Relaxed structures: R-3m Sr3V2O8(01-12) on P42/nmc HfO2(001)

2 cells of Sr3V2O8(01-12) on 6 of HfO2(001), with [01-1-1] along [100]; the film is strained by −4.2% and −4.2% in the plane and +4.6% along its normal. The learned potential PET-MAD placed the film on the substrate, for up to three pairs of terminations. DFT then relaxed up to 6 Å on each side of the interface, with the rest of the substrate held and the rest of the film rigid, and the same atoms of each slab alone.

The interface (42 Hf, 164 O, 30 Sr and 20 V atoms), relaxed in r2SCAN+rVV10:
256
Lattice="7.1284 0 0 0 10.6927 0 0 0 56" pbc="T T F"
O 1.755 0.008 7.316
O 5.319 0.008 7.316
O 1.755 3.572 7.316
O 5.319 3.572 7.316
O 1.755 7.136 7.316
O 5.319 7.136 7.316
Hf 1.76 1.789 8.261
Hf 5.324 1.789 8.261
Hf 1.76 5.354 8.261
Hf 5.324 5.354 8.261
Hf 1.76 8.918 8.261
Hf 5.324 8.918 8.261
O 3.543 1.791 9.194
O 7.107 1.791 9.194
O 3.543 5.355 9.194
O 7.107 5.355 9.194
O 3.543 8.92 9.194
O 7.107 8.92 9.194
O 1.761 0.007 9.925
O 5.325 0.007 9.925
O 1.761 3.571 9.925
O 5.325 3.571 9.925
O 1.761 7.135 9.925
O 5.325 7.135 9.925
Hf 3.541 0.001 10.899
Hf 7.105 0.001 10.899
Hf 3.541 3.565 10.899
Hf 7.105 3.565 10.899
Hf 3.541 7.129 10.899
Hf 7.105 7.129 10.899
O 3.56 1.783 11.897
O 7.124 1.783 11.897
O 3.56 5.347 11.897
O 7.124 5.347 11.897
O 3.56 8.911 11.897
O 7.124 8.911 11.897
O 1.784 0 12.495
O 5.348 0 12.495
O 1.784 3.564 12.495
O 5.348 3.564 12.495
O 1.784 7.129 12.495
O 5.348 7.129 12.495
Hf 1.782 1.782 13.508
Hf 5.346 1.782 13.508
Hf 1.782 5.346 13.508
Hf 5.346 5.346 13.508
Hf 1.782 8.911 13.508
Hf 5.346 8.911 13.508
O 0 1.782 14.547
O 3.564 1.782 14.547
O 0 5.346 14.547
O 3.564 5.346 14.547
O 0 8.911 14.547
O 3.564 8.911 14.547
O 1.782 0 15.046
O 5.346 0 15.046
O 1.782 3.564 15.046
O 5.346 3.564 15.046
O 1.782 7.128 15.046
O 5.346 7.128 15.046
Hf 0 0 16.085
Hf 3.564 0 16.085
Hf 0 3.564 16.085
Hf 3.564 3.564 16.085
Hf 0 7.128 16.085
Hf 3.564 7.128 16.085
O 0 1.782 17.123
O 3.564 1.782 17.123
O 0 5.346 17.123
O 3.564 5.346 17.123
O 0 8.911 17.123
O 3.564 8.911 17.123
O 1.782 0 17.622
O 5.346 0 17.622
O 1.782 3.564 17.622
O 5.346 3.564 17.622
O 1.782 7.128 17.622
O 5.346 7.128 17.622
Hf 1.782 1.782 18.661
Hf 5.346 1.782 18.661
Hf 1.782 5.346 18.661
Hf 5.346 5.346 18.661
Hf 1.782 8.911 18.661
Hf 5.346 8.911 18.661
O 7.126 1.683 19.653
O 3.571 1.847 19.697
O 3.567 5.217 19.665
O 7.124 5.385 19.689
O 3.558 8.883 19.696
O 7.126 8.891 19.657
O 5.333 7.123 20.186
O 5.324 10.657 20.214
O 1.835 0.028 20.256
O 1.731 3.534 20.266
O 5.412 3.536 20.312
O 1.838 7.064 20.268
Hf 3.55 3.565 21.191
Hf 7.109 7.17 21.201
Hf 7.111 10.671 21.201
Hf 3.582 0.017 21.292
Hf 3.603 7.184 21.29
Hf 7.115 3.57 21.386
O 0.521 8.917 22.079
O 0.018 1.718 22.218
O 3.929 5.331 22.197
O 3.873 1.814 22.28
O 0.127 5.43 22.292
O 3.578 8.947 22.278
O 5.542 7.351 22.78
O 1.967 3.565 22.853
O 5.576 10.496 22.858
O 2.062 0.143 23.019
O 2.116 7.054 23.028
O 5.766 3.57 23.204
Hf 5.471 5.524 23.758
Hf 1.867 8.949 23.756
Hf 5.684 1.599 23.863
Hf 2.233 1.871 23.949
Hf 1.904 5.308 23.883
Hf 5.285 8.942 24.214
O 0.424 1.971 24.839
O 3.669 5.121 24.793
O 0.171 8.78 24.784
O 3.94 2.134 24.89
O 0.21 5.282 24.939
O 3.436 8.991 24.98
O 5.251 6.962 25.317
O 5.471 0.078 25.494
Sr 6.508 3.35 26.544
V 4.162 6.217 26.646
O 2.569 6.749 26.637
Sr 0.144 7.244 26.606
O 2.978 0.478 26.988
V 4.637 0.44 27.075
O 4.454 4.661 27.295
O 0.843 4.67 27.836
O 5.057 1.919 27.862
O 4.928 7.162 27.871
O 0.55 9.67 28.02
Sr 2.859 2.962 28.194
Sr 2.872 8.742 28.189
O 0.652 1.906 28.317
O 4.933 9.97 28.272
O 0.995 7.196 28.895
V 0.779 0.329 29.003
V 0.905 5.558 29.277
O 2.273 0.119 29.781
Sr 6.26 8.412 29.865
Sr 6.243 2.794 30.134
O 2.243 5.036 30.152
O 6.603 5.329 30.204
O 6.718 0.264 30.268
O 3.831 2.764 30.584
O 3.813 8.179 30.58
Sr 4.301 0.187 31.025
Sr 4.339 5.612 31.061
O 1.071 2.781 31.426
O 1.068 8.247 31.422
V 2.675 2.876 31.906
V 2.675 8.222 31.906
O 5.745 4.218 32.624
O 5.745 9.564 32.624
O 5.721 1.488 32.666
O 5.721 6.834 32.666
Sr 0.741 0.19 32.76
Sr 0.741 5.537 32.76
O 2.857 1.529 32.912
O 2.899 4.256 32.867
O 2.857 6.875 32.912
O 2.899 9.602 32.867
V 5.933 2.87 33.628
V 5.933 8.216 33.628
O 0.345 2.932 34.302
O 0.345 8.278 34.302
Sr 4.249 0.206 34.557
Sr 4.249 5.553 34.557
O 4.771 2.849 34.899
O 4.771 8.195 34.899
O 1.833 0.216 35.189
O 1.833 5.562 35.189
Sr 2.356 2.869 35.535
Sr 2.356 8.215 35.535
O 6.256 0.16 35.798
O 6.256 5.506 35.798
V 0.674 0.202 36.462
V 0.674 5.549 36.462
O 3.743 1.545 37.181
O 3.719 4.161 37.223
O 3.743 6.891 37.181
O 3.719 9.507 37.223
Sr 5.868 2.863 37.316
Sr 5.868 8.21 37.316
O 0.897 1.583 37.424
O 0.897 6.929 37.424
O 0.855 4.202 37.469
O 0.855 9.548 37.469
V 3.932 0.197 38.185
V 3.932 5.543 38.185
O 5.473 0.258 38.859
O 5.473 5.605 38.859
Sr 2.247 2.88 39.114
Sr 2.247 8.226 39.114
O 2.769 0.175 39.455
O 2.769 5.522 39.455
O 6.96 2.889 39.745
O 6.96 8.236 39.745
Sr 0.355 0.196 40.092
Sr 0.355 5.542 40.092
O 4.254 2.833 40.355
O 4.254 8.179 40.355
V 5.801 2.876 41.019
V 5.801 8.222 41.019
O 1.742 4.218 41.737
O 1.742 9.564 41.737
O 1.718 1.488 41.78
O 1.718 6.834 41.78
Sr 3.867 0.19 41.873
Sr 3.867 5.537 41.873
O 5.982 1.529 42.025
O 6.024 4.256 41.98
O 5.982 6.875 42.025
O 6.024 9.602 41.98
V 1.93 2.87 42.742
V 1.93 8.216 42.742
O 3.477 2.832 43.401
O 3.477 8.178 43.401
Sr 0.253 0.205 43.661
Sr 0.253 5.552 43.661
O 0.744 2.934 43.996
O 0.744 8.28 43.996
O 4.967 0.037 44.305
O 4.967 5.383 44.305
Sr 5.485 2.815 44.682
Sr 5.485 8.162 44.682
O 2.284 0.24 44.913
O 2.284 5.586 44.913
V 3.827 0.117 45.592
V 3.827 5.464 45.592
O 6.855 1.254 46.1
O 6.855 6.6 46.1
Sr 1.865 2.596 46.239
Sr 1.865 7.942 46.239
O 4.106 1.532 46.47
O 3.978 4.053 46.525
O 4.106 6.878 46.47
O 3.978 9.4 46.525
O 7.091 3.91 46.988
O 7.091 9.256 46.988
V 0.059 0.245 47.464
V 0.059 5.591 47.464
O 1.567 0.767 47.96
O 1.567 6.113 47.96
Sr 5.314 2.832 48.175
Sr 5.314 8.178 48.175
O 6.012 0.515 48.664
O 6.012 5.861 48.664

The strained slab of R-3m Sr3V2O8(01-12) alone (80 O, 30 Sr and 20 V atoms), relaxed in r2SCAN+rVV10:
130
Lattice="7.1284 0 0 0 10.6927 0 0 0 35.84" pbc="T T F"
O 5.721 10.231 6.554
O 5.627 5.452 6.658
Sr 6.244 3.032 7.128
Sr 6.479 8.015 7.06
O 3.062 9.889 7.141
O 2.955 5.266 7.485
V 4.47 10.673 7.606
O 4.321 1.73 7.672
V 4.519 5.543 7.958
O 0.389 1.663 8.7
O 4.784 7.107 8.689
O 0.536 4.173 8.818
O 0.689 6.996 8.812
O 0.457 9.509 8.817
Sr 2.708 2.977 9.008
O 4.888 4.232 9.039
Sr 2.732 8.463 9.079
O 4.784 10.001 9.184
V 0.68 0.274 9.641
V 0.811 5.572 9.723
O 2.276 0.318 10.223
O 2.32 5.424 10.471
Sr 6.231 8.277 10.547
Sr 6.26 2.932 10.685
O 6.749 0.325 10.997
O 6.741 5.628 10.963
O 3.844 2.773 11.269
O 3.865 8.182 11.307
Sr 4.308 0.177 11.596
Sr 4.358 5.559 11.641
O 1.109 2.899 11.929
O 1.134 8.274 11.852
V 2.668 2.871 12.545
V 2.668 8.217 12.545
O 5.713 1.483 13.306
O 5.737 4.213 13.263
O 5.713 6.829 13.306
O 5.737 9.559 13.263
Sr 0.734 0.185 13.399
Sr 0.734 5.532 13.399
O 2.891 4.251 13.506
O 2.891 9.598 13.506
O 2.849 1.524 13.551
O 2.849 6.87 13.551
V 5.926 2.865 14.268
V 5.926 8.212 14.268
O 0.338 2.927 14.942
O 0.338 8.273 14.942
Sr 4.241 0.202 15.196
Sr 4.241 5.548 15.196
O 4.763 2.844 15.538
O 4.763 8.19 15.538
O 1.826 0.211 15.828
O 1.826 5.557 15.828
Sr 2.349 2.864 16.175
Sr 2.349 8.21 16.175
O 6.248 0.155 16.438
O 6.248 5.501 16.438
V 0.666 0.198 17.102
V 0.666 5.544 17.102
O 3.736 1.54 17.82
O 3.736 6.886 17.82
O 3.712 4.156 17.862
O 3.712 9.502 17.862
Sr 5.861 2.858 17.956
Sr 5.861 8.205 17.956
O 0.889 1.578 18.063
O 0.848 4.197 18.108
O 0.889 6.924 18.063
O 0.848 9.543 18.108
V 3.924 0.192 18.824
V 3.924 5.538 18.824
O 5.465 0.254 19.499
O 5.465 5.6 19.499
Sr 2.24 2.875 19.753
Sr 2.24 8.221 19.753
O 2.762 0.17 20.095
O 2.762 5.517 20.095
O 6.953 2.884 20.385
O 6.953 8.231 20.385
Sr 0.347 0.191 20.731
Sr 0.347 5.537 20.731
O 4.247 2.828 20.994
O 4.247 8.175 20.994
V 5.793 2.871 21.658
V 5.793 8.217 21.658
O 1.71 1.483 22.419
O 1.734 4.213 22.377
O 1.71 6.829 22.419
O 1.734 9.559 22.377
Sr 3.859 0.185 22.512
Sr 3.859 5.532 22.512
O 6.016 4.251 22.62
O 6.016 9.598 22.62
O 5.975 1.524 22.665
O 5.975 6.87 22.665
V 1.923 2.865 23.381
V 1.923 8.212 23.381
O 3.469 2.827 24.04
O 3.469 8.174 24.04
Sr 0.245 0.201 24.3
Sr 0.245 5.547 24.3
O 0.736 2.929 24.636
O 0.736 8.275 24.636
O 4.959 0.032 24.945
O 4.959 5.378 24.945
Sr 5.477 2.81 25.322
Sr 5.477 8.157 25.322
O 2.277 0.235 25.552
O 2.277 5.581 25.552
V 3.819 0.113 26.231
V 3.819 5.459 26.231
O 6.847 1.249 26.739
O 6.847 6.595 26.739
Sr 1.857 2.591 26.878
Sr 1.857 7.938 26.878
O 4.098 1.527 27.109
O 4.098 6.873 27.109
O 3.97 4.048 27.165
O 3.97 9.395 27.165
O 7.083 3.905 27.628
O 7.083 9.251 27.628
V 0.052 0.24 28.103
V 0.052 5.586 28.103
O 1.559 0.762 28.6
O 1.559 6.108 28.6
Sr 5.306 2.827 28.814
Sr 5.306 8.174 28.814
O 6.005 0.51 29.304
O 6.005 5.856 29.304
